Relaxed crystal structures

MnCl4 (P2/c), relaxed in r2SCAN+rVV10:
{"group": "P2/c", "cell": {"a": 5.95, "b": 6.905, "c": 5.82, "beta": 108.39}, "sites": [["Mn", "2e", 0, 0.1406, 0.25], ["Cl", "4g", 0.2242, 0.1132, 0.9974], ["Cl", "4g", 0.2417, 0.3523, 0.4657]]}

Li2MnCl4 (Imma), relaxed in r2SCAN+rVV10:
{"group": "Imma", "cell": {"a": 7.297, "b": 7.427, "c": 10.349}, "sites": [["Mn", "4a", 0, 0, 0], ["Li", "4d", 0.25, 0.25, 0.75], ["Li", "4e", 0, 0.25, 0.3608], ["Cl", "8h", 0, 0.9849, 0.2398], ["Cl", "8i", 0.2401, 0.25, 0.9982]]}

MgMnCl4 (P2/m), relaxed in r2SCAN+rVV10:
{"group": "P2/m", "cell": {"a": 6.313, "b": 3.64, "c": 6.194, "beta": 109.81}, "sites": [["Mn", "1a", 0, 0, 0], ["Mg", "1e", 0.5, 0.5, 0], ["Cl", "2m", 0.2577, 0, 0.7643], ["Cl", "2n", 0.751, 0.5, 0.7625]]}

KMnCl3 (Pm-3m), relaxed in r2SCAN+rVV10:
{"group": "Pm-3m", "cell": {"a": 4.964}, "sites": [["K", "1b", 0.5, 0.5, 0.5], ["Mn", "1a", 0, 0, 0], ["Cl", "3d", 0.5, 0, 0]]}

BeMnCl4 (Cmcm), relaxed in r2SCAN+rVV10:
{"group": "Cmcm", "cell": {"a": 6.833, "b": 9.704, "c": 7.507}, "sites": [["Mn", "4a", 0, 0, 0], ["Be", "4c", 0, 0.353, 0.25], ["Cl", "8f", 0, 0.2524, 0.0211], ["Cl", "8g", 0.2425, 0.4878, 0.25]]}

MgMn2Cl6 (C2/m), relaxed in r2SCAN+rVV10:
{"group": "C2/m", "cell": {"a": 6.317, "b": 10.942, "c": 6.193, "beta": 109.87}, "sites": [["Mg", "2a", 0, 0, 0], ["Mn", "4g", 0, 0.3333, 0], ["Cl", "4i", 0.2507, 0, 0.7629], ["Cl", "8j", 0.756, 0.1649, 0.7624]]}

CsMnCl3 (P63/mmc), relaxed in r2SCAN+rVV10:
{"group": "P6_3/mmc", "cell": {"a": 7.203, "c": 6.103}, "sites": [["Cs", "2d", "1/3", "2/3", 0.75], ["Mn", "2a", 0, 0, 0], ["Cl", "6h", 0.1607, 0.3214, 0.25]]}

CaMn2Cl6 (C2/m), relaxed in r2SCAN+rVV10:
{"group": "C2/m", "cell": {"a": 6.564, "b": 11.381, "c": 6.199, "beta": 110.6}, "sites": [["Ca", "2a", 0, 0, 0], ["Mn", "4g", 0, 0.3332, 0], ["Cl", "4i", 0.2743, 0, 0.7571], ["Cl", "8j", 0.7425, 0.1772, 0.7595]]}
